Relaxed surfaces of AgAsMn4Te3 (Pmm2)

Miller indices refer to the conventional cell with roughly a = 4.3 Å, b = 4.3 Å, c = 12.6 Å. A slab's termination, or an adsorbate's site, needn't be the most stable one. Unless it was free, the lattice is the bulk crystal's, which may come from another functional.

A (001) slab (2 Ag, 2 As, 8 Mn and 6 Te atoms), relaxed in r2SCAN+rVV10 with the first 9 atoms held:
18
Lattice="4.3086 0 0 0 4.3393 0 0 0 36.5244" pbc="T T F"
Ag 0 0 12.444
As 2.154 0 13.874
Mn 2.154 2.17 15.196
Mn 0 0 15.29
Te 0 2.17 16.9
Te 2.154 0 19.624
Mn 0 0 21.25
Mn 2.154 2.17 21.25
Te 0 2.17 22.926
Te 2.154 0 7.194
Mn 0 0 8.82
Mn 2.154 2.17 8.833
Te 0 2.17 10.497
Ag 0 0 24.88
As 2.154 0 26.3
Mn 2.154 2.17 27.636
Mn 0 0 27.733
Te 0 2.17 29.331

A (010) slab (6 Ag, 6 As, 24 Mn and 18 Te atoms), relaxed in r2SCAN+rVV10 with the first 26 atoms held:
54
Lattice="4.3393 0 0 0 24.8482 0 0 0 27.3258" pbc="T T F"
As 0 1.485 11.509
Mn 2.17 2.806 11.509
Te 0 7.234 11.509
Mn 2.17 8.861 11.509
As 0 13.909 11.509
Mn 2.17 15.23 11.509
Te 0 19.659 11.509
Mn 2.17 21.285 11.509
Ag 0 0.054 13.663
Mn 0 2.901 13.663
Te 2.17 4.511 13.663
Mn 0 8.861 13.663
Te 2.17 10.537 13.663
Ag 0 12.478 13.663
Mn 0 15.325 13.663
Te 2.17 16.935 13.663
Mn 0 21.285 13.663
Te 2.17 22.961 13.663
As 0 1.485 15.817
Mn 2.17 2.806 15.817
Te 0 7.234 15.817
Mn 2.17 8.861 15.817
As 0 13.909 15.817
Mn 2.17 15.23 15.817
Te 0 19.659 15.817
Mn 2.17 21.285 15.817
Te 0 19.936 7.013
As 0 1.456 7.108
Mn 2.17 21.373 7.311
Mn 2.17 2.36 7.623
Te 2.17 10.456 9.185
Ag 0 0.101 9.283
Mn 0 2.874 9.323
Te 2.17 4.485 9.305
Te 2.17 16.827 9.256
Mn 0 21.297 9.324
Te 2.17 23.022 9.446
Mn 0 8.99 9.55
Mn 0 15.409 9.55
Ag 0 11.39 11.022
Ag 0 23.814 16.304
Mn 0 2.985 17.775
Mn 0 21.414 17.775
Te 2.17 10.597 17.88
Mn 0 8.872 18.002
Ag 0 12.525 18.042
Mn 0 15.3 18.003
Te 2.17 16.91 18.021
Te 2.17 4.403 18.07
Te 2.17 22.881 18.14
Mn 2.17 14.784 19.701
Mn 2.17 8.949 20.016
As 0 13.879 20.218
Te 0 7.512 20.313

A (103) slab (8 Ag, 8 As, 32 Mn and 24 Te atoms), relaxed in r2SCAN+rVV10 with the first 28 atoms held:
72
Lattice="4.3086 0 0 0 35.9903 0 0 0 26.566" pbc="T T F"
Ag 0 3.102 11.315
Ag 0 21.097 11.315
Te 0 6.012 11.408
Te 0 24.007 11.408
Mn 0 8.739 11.694
Mn 0 26.734 11.694
Mn 2.154 17.627 11.808
Mn 2.154 35.622 11.808
As 2.154 2.114 12.35
As 2.154 20.109 12.35
Te 0 16.451 13.041
Te 0 34.446 13.041
Mn 2.154 10.308 13.192
Mn 2.154 28.303 13.192
Mn 0 1.136 13.374
Mn 0 19.132 13.374
Te 2.154 13 13.513
Te 2.154 30.996 13.513
Ag 0 6.241 14.311
Ag 0 24.236 14.311
Te 0 9.151 14.404
Te 0 27.146 14.404
Mn 0 11.878 14.69
Mn 0 29.873 14.69
Mn 2.154 2.771 14.804
Mn 2.154 20.766 14.804
As 2.154 5.253 15.346
As 2.154 23.248 15.346
Te 2.154 6.78 7.553
Te 2.154 24.775 7.553
Te 0 2.963 8.342
Te 0 20.958 8.342
Ag 0 0.258 8.643
Mn 0 5.675 8.634
Ag 0 18.254 8.643
Mn 0 23.67 8.634
Mn 2.154 14.596 9.019
Mn 2.154 32.591 9.019
As 2.154 17.073 9.339
As 2.154 35.068 9.339
Mn 2.154 1.906 9.693
Mn 2.154 19.901 9.693
Te 0 13.342 9.795
Te 0 31.337 9.795
Mn 2.154 7.166 10.156
Mn 2.154 25.161 10.156
Mn 0 15.982 10.376
Mn 0 33.978 10.376
Te 2.154 9.867 10.521
Te 2.154 27.863 10.521
Te 0 1.598 16.005
Te 0 19.594 16.005
Mn 2.154 13.538 16.186
Mn 2.154 31.533 16.186
Mn 0 4.264 16.414
Mn 0 22.26 16.414
Te 2.154 16.197 16.632
Te 2.154 34.192 16.632
Mn 0 7.2 17.047
Mn 0 25.195 17.047
Te 0 12.358 17.396
Te 0 30.353 17.396
Mn 0 15.041 17.529
Mn 0 33.036 17.529
Mn 2.154 5.82 17.851
As 2.154 8.286 17.886
Mn 2.154 23.816 17.851
As 2.154 26.281 17.886
Ag 0 9.694 18.103
Ag 0 27.69 18.103
Te 0 4.804 19.001
Te 0 22.799 19.001

A (013) slab (8 Ag, 8 As, 32 Mn and 24 Te atoms), relaxed in r2SCAN+rVV10 with the first 26 atoms held:
72
Lattice="4.3393 0 0 0 35.8572 0 0 0 26.4567" pbc="T T F"
Te 2.17 13.514 11.394
Te 2.17 31.443 11.394
Mn 2.17 10.8 11.679
Mn 2.17 28.728 11.679
Mn 0 2.01 11.86
Mn 0 19.939 11.86
As 0 17.404 12.332
As 0 35.333 12.332
Ag 0 14.86 12.794
Ag 0 32.788 12.794
Te 2.17 3.126 13.021
Te 2.17 21.054 13.021
Mn 0 9.247 13.172
Mn 0 27.175 13.172
Mn 2.17 0.391 13.285
Mn 2.17 18.32 13.285
Te 0 6.566 13.492
Te 0 24.495 13.492
Te 2.17 10.408 14.38
Te 2.17 28.337 14.38
Mn 2.17 7.694 14.665
Mn 2.17 25.622 14.665
Mn 0 16.832 14.846
Mn 0 34.761 14.846
As 0 14.298 15.318
As 0 32.227 15.318
Te 0 12.826 7.536
Te 0 30.755 7.536
Te 2.17 16.602 8.454
Te 2.17 34.53 8.454
Ag 0 0.461 8.622
Mn 2.17 13.947 8.621
Ag 0 18.39 8.622
Mn 2.17 31.876 8.621
Mn 0 5.191 9.143
Mn 0 23.12 9.143
As 0 2.776 9.446
As 0 20.705 9.446
Te 2.17 6.41 9.945
Te 2.17 24.339 9.945
Mn 0 12.363 10.097
Mn 0 30.292 10.097
Mn 0 16.12 10.156
Mn 0 34.049 10.156
Mn 2.17 3.682 10.349
Mn 2.17 21.61 10.349
Te 0 9.688 10.515
Te 0 27.617 10.515
Ag 0 11.775 15.875
Ag 0 29.703 15.875
Te 2.17 0.018 16
Te 2.17 17.947 16
Mn 0 6.092 16.154
Mn 0 24.02 16.154
Mn 2.17 15.222 16.272
Mn 2.17 33.151 16.272
Te 0 3.441 16.593
Te 0 21.37 16.593
Ag 0 9.116 16.838
Ag 0 27.045 16.838
Mn 2.17 4.586 17.444
Te 2.17 7.284 17.437
Mn 2.17 22.515 17.444
Te 2.17 25.213 17.437
Mn 0 13.756 17.842
Mn 0 31.685 17.842
As 0 11.12 18.436
As 0 29.049 18.436
Mn 2.17 12.19 18.662
Mn 2.17 30.118 18.662
Te 2.17 14.87 19.003
Te 2.17 32.798 19.003
